Relaxed structures from a DFT study of Mo(N(CH3)2)3 adsorbed on Mo/N-terminated β-Mo2N(001)

They can include metastable forms and reference structures, such as a clean host or a free molecule. Learned potentials proposed many of the starting structures, and made any amorphous part.

A slab (C6H18Mo109N57), relaxed in rev-vdW-DF2 with the first 108 atoms held:
190
Lattice="12.7318 0 0 0 12.7318 0 0 0 30" pbc="T T F"
Mo 2.132 0 6
Mo 6.376 0 6
Mo 10.62 0 6
Mo 2.132 4.244 6
Mo 6.376 4.244 6
Mo 10.62 4.244 6
Mo 2.132 8.488 6
Mo 6.376 8.488 6
Mo 10.62 8.488 6
N 0.01 0 6.094
N 4.254 0 6.094
N 8.498 0 6.094
N 0.01 4.244 6.094
N 4.254 4.244 6.094
N 8.498 4.244 6.094
N 0.01 8.488 6.094
N 4.254 8.488 6.094
N 8.498 8.488 6.094
Mo 0.01 2.122 6.189
Mo 4.254 2.122 6.189
Mo 8.498 2.122 6.189
Mo 0.01 6.366 6.189
Mo 4.254 6.366 6.189
Mo 8.498 6.366 6.189
Mo 0.01 10.61 6.189
Mo 4.254 10.61 6.189
Mo 8.498 10.61 6.189
Mo 2.132 2.122 7.997
Mo 6.376 2.122 7.997
Mo 10.62 2.122 7.997
Mo 2.132 6.366 7.997
Mo 6.376 6.366 7.997
Mo 10.62 6.366 7.997
Mo 2.132 10.61 7.997
Mo 6.376 10.61 7.997
Mo 10.62 10.61 7.997
N 2.132 0 8.091
N 6.376 0 8.091
N 10.62 0 8.091
N 2.132 4.244 8.091
N 6.376 4.244 8.091
N 10.62 4.244 8.091
N 2.132 8.488 8.091
N 6.376 8.488 8.091
N 10.62 8.488 8.091
Mo 0.01 0 8.185
Mo 4.254 0 8.185
Mo 8.498 0 8.185
Mo 0.01 4.244 8.185
Mo 4.254 4.244 8.185
Mo 8.498 4.244 8.185
Mo 0.01 8.488 8.185
Mo 4.254 8.488 8.185
Mo 8.498 8.488 8.185
Mo 0.01 2.122 9.993
Mo 4.254 2.122 9.993
Mo 8.498 2.122 9.993
Mo 0.01 6.366 9.993
Mo 4.254 6.366 9.993
Mo 8.498 6.366 9.993
Mo 0.01 10.61 9.993
Mo 4.254 10.61 9.993
Mo 8.498 10.61 9.993
N 2.132 2.122 10.088
N 6.376 2.122 10.088
N 10.62 2.122 10.088
N 2.132 6.366 10.088
N 6.376 6.366 10.088
N 10.62 6.366 10.088
N 2.132 10.61 10.088
N 6.376 10.61 10.088
N 10.62 10.61 10.088
Mo 2.132 0 10.182
Mo 6.376 0 10.182
Mo 10.62 0 10.182
Mo 2.132 4.244 10.182
Mo 6.376 4.244 10.182
Mo 10.62 4.244 10.182
Mo 2.132 8.488 10.182
Mo 6.376 8.488 10.182
Mo 10.62 8.488 10.182
Mo 0.01 0 11.99
Mo 4.254 0 11.99
Mo 8.498 0 11.99
Mo 0.01 4.244 11.99
Mo 4.254 4.244 11.99
Mo 8.498 4.244 11.99
Mo 0.01 8.488 11.99
Mo 4.254 8.488 11.99
Mo 8.498 8.488 11.99
N 0.01 2.122 12.084
N 4.254 2.122 12.084
N 8.498 2.122 12.084
N 0.01 6.366 12.084
N 4.254 6.366 12.084
N 8.498 6.366 12.084
N 0.01 10.61 12.084
N 4.254 10.61 12.084
N 8.498 10.61 12.084
Mo 2.132 2.122 12.178
Mo 6.376 2.122 12.178
Mo 10.62 2.122 12.178
Mo 2.132 6.366 12.178
Mo 6.376 6.366 12.178
Mo 10.62 6.366 12.178
Mo 2.132 10.61 12.178
Mo 6.376 10.61 12.178
Mo 10.62 10.61 12.178
N 0.019 4.251 14.026
N 4.253 4.251 14.048
N 0.019 8.481 14.027
N 4.253 8.481 14.048
N 0.011 0 14.051
N 4.249 0 14.057
Mo 6.377 0 14.141
N 8.498 0 14.058
Mo 10.619 0 14.146
Mo 2.119 4.208 14.067
N 8.505 4.248 14.064
Mo 2.119 8.524 14.068
N 8.505 8.483 14.064
Mo 2.131 0 14.151
Mo 6.375 4.258 14.16
Mo 10.655 4.259 14.158
Mo 4.354 6.366 14.227
Mo 6.375 8.474 14.16
Mo 10.655 8.472 14.159
Mo 0.011 2.126 14.264
Mo 4.227 2.122 14.256
Mo 8.503 2.122 14.259
Mo 8.472 6.366 14.258
Mo 12.672 6.366 14.262
Mo 0.011 10.606 14.265
Mo 4.227 10.61 14.256
Mo 8.503 10.61 14.259
Mo 0.004 0 16.04
Mo 2.145 2.119 15.963
Mo 6.371 2.117 15.961
Mo 10.604 2.111 15.964
Mo 4.309 4.226 16.047
Mo 6.364 6.366 15.981
Mo 10.678 6.366 16.023
Mo 4.309 8.505 16.047
Mo 2.145 10.613 15.963
Mo 6.371 10.615 15.961
Mo 10.604 10.62 15.964
Mo 4.252 0 16.053
Mo 8.499 0 16.058
Mo 8.471 4.219 16.059
Mo 12.687 4.279 16.138
Mo 8.471 8.513 16.059
Mo 12.688 8.452 16.139
N 2.168 4.194 16.17
Mo 2.025 6.365 16.214
N 2.168 8.537 16.171
N 2.126 0 16.32
N 6.374 0 16.296
N 10.62 0 16.318
N 10.57 4.223 16.29
N 10.57 8.509 16.291
N 6.388 4.247 16.351
N 6.388 8.485 16.351
Mo 0.651 6.364 18.089
N 0.059 4.308 18.32
N 0.06 8.419 18.322
H 2.052 3.559 18.469
H 2.056 9.16 18.476
H 10.784 4.873 18.74
H 10.784 7.857 18.739
H 0.755 2.357 18.794
H 3.706 6.354 18.781
H 0.763 10.367 18.799
C 1.065 3.414 18.928
C 1.068 9.309 18.933
H 11.131 3.137 18.959
H 11.135 9.592 18.962
C 11.544 4.158 19.085
C 11.545 8.569 19.087
N 1.812 6.36 19.691
C 3.258 6.354 19.784
H 1.159 3.611 20.012
H 1.159 9.11 20.016
H 11.73 4.315 20.164
H 11.73 8.409 20.165
H 3.617 5.46 20.334
H 3.626 7.245 20.335
H 0.099 6.361 20.936
C 1.197 6.359 21.009
H 1.5 5.466 21.593
H 1.503 7.248 21.596

A slab (C6H18Mo109N57), relaxed in rev-vdW-DF2 with the first 108 atoms held:
190
Lattice="12.7318 0 0 0 12.7318 0 0 0 30" pbc="T T F"
Mo 2.132 0 6
Mo 6.376 0 6
Mo 10.62 0 6
Mo 2.132 4.244 6
Mo 6.376 4.244 6
Mo 10.62 4.244 6
Mo 2.132 8.488 6
Mo 6.376 8.488 6
Mo 10.62 8.488 6
N 0.01 0 6.094
N 4.254 0 6.094
N 8.498 0 6.094
N 0.01 4.244 6.094
N 4.254 4.244 6.094
N 8.498 4.244 6.094
N 0.01 8.488 6.094
N 4.254 8.488 6.094
N 8.498 8.488 6.094
Mo 0.01 2.122 6.189
Mo 4.254 2.122 6.189
Mo 8.498 2.122 6.189
Mo 0.01 6.366 6.189
Mo 4.254 6.366 6.189
Mo 8.498 6.366 6.189
Mo 0.01 10.61 6.189
Mo 4.254 10.61 6.189
Mo 8.498 10.61 6.189
Mo 2.132 2.122 7.997
Mo 6.376 2.122 7.997
Mo 10.62 2.122 7.997
Mo 2.132 6.366 7.997
Mo 6.376 6.366 7.997
Mo 10.62 6.366 7.997
Mo 2.132 10.61 7.997
Mo 6.376 10.61 7.997
Mo 10.62 10.61 7.997
N 2.132 0 8.091
N 6.376 0 8.091
N 10.62 0 8.091
N 2.132 4.244 8.091
N 6.376 4.244 8.091
N 10.62 4.244 8.091
N 2.132 8.488 8.091
N 6.376 8.488 8.091
N 10.62 8.488 8.091
Mo 0.01 0 8.185
Mo 4.254 0 8.185
Mo 8.498 0 8.185
Mo 0.01 4.244 8.185
Mo 4.254 4.244 8.185
Mo 8.498 4.244 8.185
Mo 0.01 8.488 8.185
Mo 4.254 8.488 8.185
Mo 8.498 8.488 8.185
Mo 0.01 2.122 9.993
Mo 4.254 2.122 9.993
Mo 8.498 2.122 9.993
Mo 0.01 6.366 9.993
Mo 4.254 6.366 9.993
Mo 8.498 6.366 9.993
Mo 0.01 10.61 9.993
Mo 4.254 10.61 9.993
Mo 8.498 10.61 9.993
N 2.132 2.122 10.088
N 6.376 2.122 10.088
N 10.62 2.122 10.088
N 2.132 6.366 10.088
N 6.376 6.366 10.088
N 10.62 6.366 10.088
N 2.132 10.61 10.088
N 6.376 10.61 10.088
N 10.62 10.61 10.088
Mo 2.132 0 10.182
Mo 6.376 0 10.182
Mo 10.62 0 10.182
Mo 2.132 4.244 10.182
Mo 6.376 4.244 10.182
Mo 10.62 4.244 10.182
Mo 2.132 8.488 10.182
Mo 6.376 8.488 10.182
Mo 10.62 8.488 10.182
Mo 0.01 0 11.99
Mo 4.254 0 11.99
Mo 8.498 0 11.99
Mo 0.01 4.244 11.99
Mo 4.254 4.244 11.99
Mo 8.498 4.244 11.99
Mo 0.01 8.488 11.99
Mo 4.254 8.488 11.99
Mo 8.498 8.488 11.99
N 0.01 2.122 12.084
N 4.254 2.122 12.084
N 8.498 2.122 12.084
N 0.01 6.366 12.084
N 4.254 6.366 12.084
N 8.498 6.366 12.084
N 0.01 10.61 12.084
N 4.254 10.61 12.084
N 8.498 10.61 12.084
Mo 2.132 2.122 12.178
Mo 6.376 2.122 12.178
Mo 10.62 2.122 12.178
Mo 2.132 6.366 12.178
Mo 6.376 6.366 12.178
Mo 10.62 6.366 12.178
Mo 2.132 10.61 12.178
Mo 6.376 10.61 12.178
Mo 10.62 10.61 12.178
N 4.253 4.24 14.045
N 8.499 4.24 14.044
N 4.263 12.73 14.024
N 8.489 12.73 14.024
N 0.01 0.003 14.065
Mo 6.376 0.017 14.14
N 0.01 4.245 14.067
Mo 6.376 4.318 14.051
Mo 6.376 8.44 14.145
N 0.01 8.491 14.058
Mo 2.133 8.491 14.145
N 4.254 8.491 14.055
N 8.498 8.491 14.055
Mo 10.619 8.491 14.145
Mo 2.166 0.003 14.168
Mo 10.586 0.003 14.168
Mo 2.138 4.241 14.155
Mo 10.615 4.241 14.155
Mo 0.01 2.121 14.264
Mo 4.217 2.1 14.263
Mo 8.534 2.1 14.263
Mo 0.01 6.369 14.256
Mo 4.266 6.366 14.254
Mo 8.486 6.366 14.254
Mo 0.01 10.614 14.258
Mo 4.243 10.623 14.275
Mo 8.509 10.623 14.275
Mo 6.376 10.501 15.938
Mo 2.11 2.131 15.967
Mo 10.642 2.131 15.966
Mo 4.224 4.246 16.038
Mo 8.528 4.246 16.038
Mo 6.376 6.346 15.981
Mo 2.12 6.368 15.965
Mo 10.632 6.368 15.965
Mo 4.252 8.475 16.048
Mo 8.5 8.475 16.048
Mo 2.124 10.595 15.968
Mo 10.627 10.595 15.968
Mo 6.375 2.207 16.081
Mo 0.01 4.264 16.064
Mo 0.01 8.486 16.057
Mo 0.01 12.713 16.059
Mo 4.205 0.038 16.152
Mo 8.547 0.04 16.152
N 6.376 4.282 16.238
N 2.126 4.246 16.329
N 10.626 4.245 16.329
N 6.376 8.405 16.34
N 2.134 8.483 16.31
N 10.618 8.483 16.31
N 6.376 12.465 16.259
N 2.099 12.729 16.321
N 10.652 12.729 16.321
Mo 6.375 1.017 18.078
N 4.41 0.165 18.33
N 8.342 0.172 18.329
H 3.415 2.033 18.515
H 9.322 2.048 18.508
H 5.159 10.923 18.601
H 7.606 10.927 18.605
H 6.362 4.055 18.718
H 2.416 0.596 18.919
H 10.334 0.62 18.915
C 3.425 1.041 18.994
C 9.321 1.057 18.99
H 3.448 11.138 19.03
H 9.316 11.153 19.033
C 4.446 11.62 19.064
C 8.315 11.629 19.066
N 6.37 2.173 19.666
C 6.376 3.626 19.726
H 3.669 1.173 20.064
H 9.076 1.191 20.059
H 4.721 11.772 20.126
H 8.041 11.782 20.128
H 5.494 3.999 20.284
H 7.277 3.993 20.257
H 6.376 0.504 20.971
C 6.373 1.603 21.007
H 5.482 1.926 21.579
H 7.262 1.933 21.578

A slab (C6H18Mo109N57), relaxed in rev-vdW-DF2 with the first 108 atoms held:
190
Lattice="12.7318 0 0 0 12.7318 0 0 0 30" pbc="T T F"
Mo 2.132 0 6
Mo 6.376 0 6
Mo 10.62 0 6
Mo 2.132 4.244 6
Mo 6.376 4.244 6
Mo 10.62 4.244 6
Mo 2.132 8.488 6
Mo 6.376 8.488 6
Mo 10.62 8.488 6
N 0.01 0 6.094
N 4.254 0 6.094
N 8.498 0 6.094
N 0.01 4.244 6.094
N 4.254 4.244 6.094
N 8.498 4.244 6.094
N 0.01 8.488 6.094
N 4.254 8.488 6.094
N 8.498 8.488 6.094
Mo 0.01 2.122 6.189
Mo 4.254 2.122 6.189
Mo 8.498 2.122 6.189
Mo 0.01 6.366 6.189
Mo 4.254 6.366 6.189
Mo 8.498 6.366 6.189
Mo 0.01 10.61 6.189
Mo 4.254 10.61 6.189
Mo 8.498 10.61 6.189
Mo 2.132 2.122 7.997
Mo 6.376 2.122 7.997
Mo 10.62 2.122 7.997
Mo 2.132 6.366 7.997
Mo 6.376 6.366 7.997
Mo 10.62 6.366 7.997
Mo 2.132 10.61 7.997
Mo 6.376 10.61 7.997
Mo 10.62 10.61 7.997
N 2.132 0 8.091
N 6.376 0 8.091
N 10.62 0 8.091
N 2.132 4.244 8.091
N 6.376 4.244 8.091
N 10.62 4.244 8.091
N 2.132 8.488 8.091
N 6.376 8.488 8.091
N 10.62 8.488 8.091
Mo 0.01 0 8.185
Mo 4.254 0 8.185
Mo 8.498 0 8.185
Mo 0.01 4.244 8.185
Mo 4.254 4.244 8.185
Mo 8.498 4.244 8.185
Mo 0.01 8.488 8.185
Mo 4.254 8.488 8.185
Mo 8.498 8.488 8.185
Mo 0.01 2.122 9.993
Mo 4.254 2.122 9.993
Mo 8.498 2.122 9.993
Mo 0.01 6.366 9.993
Mo 4.254 6.366 9.993
Mo 8.498 6.366 9.993
Mo 0.01 10.61 9.993
Mo 4.254 10.61 9.993
Mo 8.498 10.61 9.993
N 2.132 2.122 10.088
N 6.376 2.122 10.088
N 10.62 2.122 10.088
N 2.132 6.366 10.088
N 6.376 6.366 10.088
N 10.62 6.366 10.088
N 2.132 10.61 10.088
N 6.376 10.61 10.088
N 10.62 10.61 10.088
Mo 2.132 0 10.182
Mo 6.376 0 10.182
Mo 10.62 0 10.182
Mo 2.132 4.244 10.182
Mo 6.376 4.244 10.182
Mo 10.62 4.244 10.182
Mo 2.132 8.488 10.182
Mo 6.376 8.488 10.182
Mo 10.62 8.488 10.182
Mo 0.01 0 11.99
Mo 4.254 0 11.99
Mo 8.498 0 11.99
Mo 0.01 4.244 11.99
Mo 4.254 4.244 11.99
Mo 8.498 4.244 11.99
Mo 0.01 8.488 11.99
Mo 4.254 8.488 11.99
Mo 8.498 8.488 11.99
N 0.01 2.122 12.084
N 4.254 2.122 12.084
N 8.498 2.122 12.084
N 0.01 6.366 12.084
N 4.254 6.366 12.084
N 8.498 6.366 12.084
N 0.01 10.61 12.084
N 4.254 10.61 12.084
N 8.498 10.61 12.084
Mo 2.132 2.122 12.178
Mo 6.376 2.122 12.178
Mo 10.62 2.122 12.178
Mo 2.132 6.366 12.178
Mo 6.376 6.366 12.178
Mo 10.62 6.366 12.178
Mo 2.132 10.61 12.178
Mo 6.376 10.61 12.178
Mo 10.62 10.61 12.178
N 0.013 0 14.046
N 0.01 4.247 14.037
N 4.247 4.256 14.045
N 0.01 8.485 14.037
N 4.247 8.476 14.045
Mo 2.137 0 14.139
N 4.253 0 14.057
Mo 6.376 0 14.141
N 8.5 0 14.058
Mo 10.62 0 14.146
Mo 2.114 4.213 14.074
N 8.497 4.246 14.061
Mo 2.114 8.519 14.074
N 8.497 8.486 14.061
Mo 10.646 4.248 14.151
Mo 6.373 4.258 14.161
Mo 4.361 6.366 14.233
Mo 12.62 6.366 14.227
Mo 6.373 8.474 14.161
Mo 10.646 8.484 14.151
Mo 0.014 2.122 14.26
Mo 4.223 2.126 14.256
Mo 8.509 2.119 14.258
Mo 8.456 6.366 14.254
Mo 0.014 10.61 14.26
Mo 4.223 10.606 14.256
Mo 8.509 10.613 14.258
Mo 0.006 0 16.032
Mo 2.148 2.111 15.954
Mo 6.382 2.108 15.962
Mo 10.61 2.115 15.964
Mo 4.319 4.204 16.048
Mo 6.382 6.366 15.977
Mo 10.648 6.366 16.007
Mo 4.318 8.528 16.048
Mo 2.148 10.621 15.954
Mo 6.382 10.624 15.962
Mo 10.611 10.617 15.964
Mo 4.249 0 16.052
Mo 8.506 0 16.058
Mo 8.478 4.218 16.058
Mo 8.478 8.514 16.058
N 2.175 4.177 16.172
Mo 12.683 4.326 16.154
Mo 12.683 8.406 16.155
N 2.175 8.555 16.171
N 2.126 0 16.319
N 6.376 0 16.294
N 10.625 0 16.316
N 6.399 4.243 16.347
N 10.571 4.227 16.285
Mo 2.131 6.366 16.268
N 6.399 8.49 16.346
N 10.571 8.505 16.285
Mo 0.597 6.366 17.979
N 0.051 4.302 18.347
N 0.051 8.429 18.347
H 1.729 2.977 18.377
N 2.746 6.368 18.415
H 1.73 9.752 18.38
H 3.045 4.264 18.524
H 4.547 5.253 18.535
H 4.553 7.471 18.538
H 3.059 8.471 18.507
H 10.894 5.219 18.731
H 10.892 7.515 18.729
C 3.486 5.197 18.885
C 3.49 7.537 18.879
H 0.213 2.292 18.997
C 0.825 3.213 18.961
H 10.93 3.47 19.019
H 10.931 9.263 19.019
C 0.827 9.515 18.964
H 0.217 10.437 19.004
C 11.526 4.399 19.113
C 11.525 8.333 19.112
H 1.137 3.468 19.993
H 3.521 5.152 19.992
H 3.519 7.593 19.987
H 1.14 9.256 19.995
H 11.734 4.566 20.187
H 11.732 8.164 20.186

A slab (C6H18Mo109N57), relaxed in rev-vdW-DF2 with the first 108 atoms held:
190
Lattice="12.7318 0 0 0 12.7318 0 0 0 30" pbc="T T F"
Mo 2.132 0 6
Mo 6.376 0 6
Mo 10.62 0 6
Mo 2.132 4.244 6
Mo 6.376 4.244 6
Mo 10.62 4.244 6
Mo 2.132 8.488 6
Mo 6.376 8.488 6
Mo 10.62 8.488 6
N 0.01 0 6.094
N 4.254 0 6.094
N 8.498 0 6.094
N 0.01 4.244 6.094
N 4.254 4.244 6.094
N 8.498 4.244 6.094
N 0.01 8.488 6.094
N 4.254 8.488 6.094
N 8.498 8.488 6.094
Mo 0.01 2.122 6.189
Mo 4.254 2.122 6.189
Mo 8.498 2.122 6.189
Mo 0.01 6.366 6.189
Mo 4.254 6.366 6.189
Mo 8.498 6.366 6.189
Mo 0.01 10.61 6.189
Mo 4.254 10.61 6.189
Mo 8.498 10.61 6.189
Mo 2.132 2.122 7.997
Mo 6.376 2.122 7.997
Mo 10.62 2.122 7.997
Mo 2.132 6.366 7.997
Mo 6.376 6.366 7.997
Mo 10.62 6.366 7.997
Mo 2.132 10.61 7.997
Mo 6.376 10.61 7.997
Mo 10.62 10.61 7.997
N 2.132 0 8.091
N 6.376 0 8.091
N 10.62 0 8.091
N 2.132 4.244 8.091
N 6.376 4.244 8.091
N 10.62 4.244 8.091
N 2.132 8.488 8.091
N 6.376 8.488 8.091
N 10.62 8.488 8.091
Mo 0.01 0 8.185
Mo 4.254 0 8.185
Mo 8.498 0 8.185
Mo 0.01 4.244 8.185
Mo 4.254 4.244 8.185
Mo 8.498 4.244 8.185
Mo 0.01 8.488 8.185
Mo 4.254 8.488 8.185
Mo 8.498 8.488 8.185
Mo 0.01 2.122 9.993
Mo 4.254 2.122 9.993
Mo 8.498 2.122 9.993
Mo 0.01 6.366 9.993
Mo 4.254 6.366 9.993
Mo 8.498 6.366 9.993
Mo 0.01 10.61 9.993
Mo 4.254 10.61 9.993
Mo 8.498 10.61 9.993
N 2.132 2.122 10.088
N 6.376 2.122 10.088
N 10.62 2.122 10.088
N 2.132 6.366 10.088
N 6.376 6.366 10.088
N 10.62 6.366 10.088
N 2.132 10.61 10.088
N 6.376 10.61 10.088
N 10.62 10.61 10.088
Mo 2.132 0 10.182
Mo 6.376 0 10.182
Mo 10.62 0 10.182
Mo 2.132 4.244 10.182
Mo 6.376 4.244 10.182
Mo 10.62 4.244 10.182
Mo 2.132 8.488 10.182
Mo 6.376 8.488 10.182
Mo 10.62 8.488 10.182
Mo 0.01 0 11.99
Mo 4.254 0 11.99
Mo 8.498 0 11.99
Mo 0.01 4.244 11.99
Mo 4.254 4.244 11.99
Mo 8.498 4.244 11.99
Mo 0.01 8.488 11.99
Mo 4.254 8.488 11.99
Mo 8.498 8.488 11.99
N 0.01 2.122 12.084
N 4.254 2.122 12.084
N 8.498 2.122 12.084
N 0.01 6.366 12.084
N 4.254 6.366 12.084
N 8.498 6.366 12.084
N 0.01 10.61 12.084
N 4.254 10.61 12.084
N 8.498 10.61 12.084
Mo 2.132 2.122 12.178
Mo 6.376 2.122 12.178
Mo 10.62 2.122 12.178
Mo 2.132 6.366 12.178
Mo 6.376 6.366 12.178
Mo 10.62 6.366 12.178
Mo 2.132 10.61 12.178
Mo 6.376 10.61 12.178
Mo 10.62 10.61 12.178
N 4.254 4.234 14.046
N 4.254 8.476 14.033
Mo 2.145 0.014 14.137
N 4.254 0 14.059
Mo 6.363 0.014 14.137
N 0.009 4.245 14.054
Mo 2.13 4.238 14.139
Mo 6.378 4.237 14.139
N 8.499 4.245 14.054
Mo 10.62 4.248 14.142
N 0.014 8.493 14.05
Mo 2.156 8.489 14.132
Mo 6.351 8.489 14.132
N 8.494 8.493 14.05
N 0.013 12.726 14.053
N 8.495 12.726 14.053
Mo 10.62 12.724 14.148
Mo 10.62 8.502 14.153
Mo 4.254 10.59 14.25
Mo 0.029 2.123 14.257
Mo 4.254 2.119 14.26
Mo 8.479 2.123 14.257
Mo 0.028 6.366 14.256
Mo 4.254 6.354 14.255
Mo 8.48 6.366 14.256
Mo 8.541 10.608 14.255
Mo 12.699 10.608 14.255
Mo 8.533 0.027 16.047
Mo 12.707 0.027 16.047
Mo 2.126 2.126 15.976
Mo 6.382 2.126 15.976
Mo 10.62 2.136 15.964
Mo 4.254 4.243 16.037
Mo 2.118 6.356 15.97
Mo 6.39 6.356 15.97
Mo 10.62 6.354 15.962
Mo 8.544 8.46 16.045
Mo 12.695 8.46 16.045
Mo 10.62 10.616 15.968
Mo 0.024 4.243 16.052
Mo 8.484 4.243 16.052
Mo 2.132 10.638 16.082
Mo 6.376 10.638 16.082
Mo 4.254 12.637 16.073
N 2.081 8.427 16.243
N 6.426 8.427 16.243
Mo 4.253 8.611 16.171
N 2.107 0.046 16.253
N 6.401 0.046 16.254
N 10.62 0.006 16.332
N 2.14 4.239 16.309
N 6.368 4.239 16.309
N 10.62 4.246 16.295
N 10.62 8.492 16.347
Mo 4.253 10.149 18.022
N 2.194 10.659 18.281
N 6.313 10.657 18.281
H 1.573 8.63 18.545
H 6.93 8.627 18.545
H 2.613 12.719 18.632
H 5.897 12.717 18.633
H 0.291 9.866 18.796
H 8.214 9.861 18.796
H 4.25 7.118 18.854
C 1.364 9.63 18.946
C 7.141 9.626 18.946
H 7.608 12.249 18.854
H 0.901 12.254 18.853
C 1.952 11.922 18.995
C 6.557 11.919 18.996
N 4.252 9.053 19.678
C 4.248 7.611 19.835
H 1.563 9.618 20.032
H 6.943 9.615 20.032
H 2.112 11.782 20.08
H 6.396 11.779 20.081
H 3.354 7.274 20.4
H 5.139 7.271 20.404
H 4.254 10.816 20.852
C 4.252 9.721 20.97
H 3.361 9.443 21.568
H 5.141 9.44 21.569
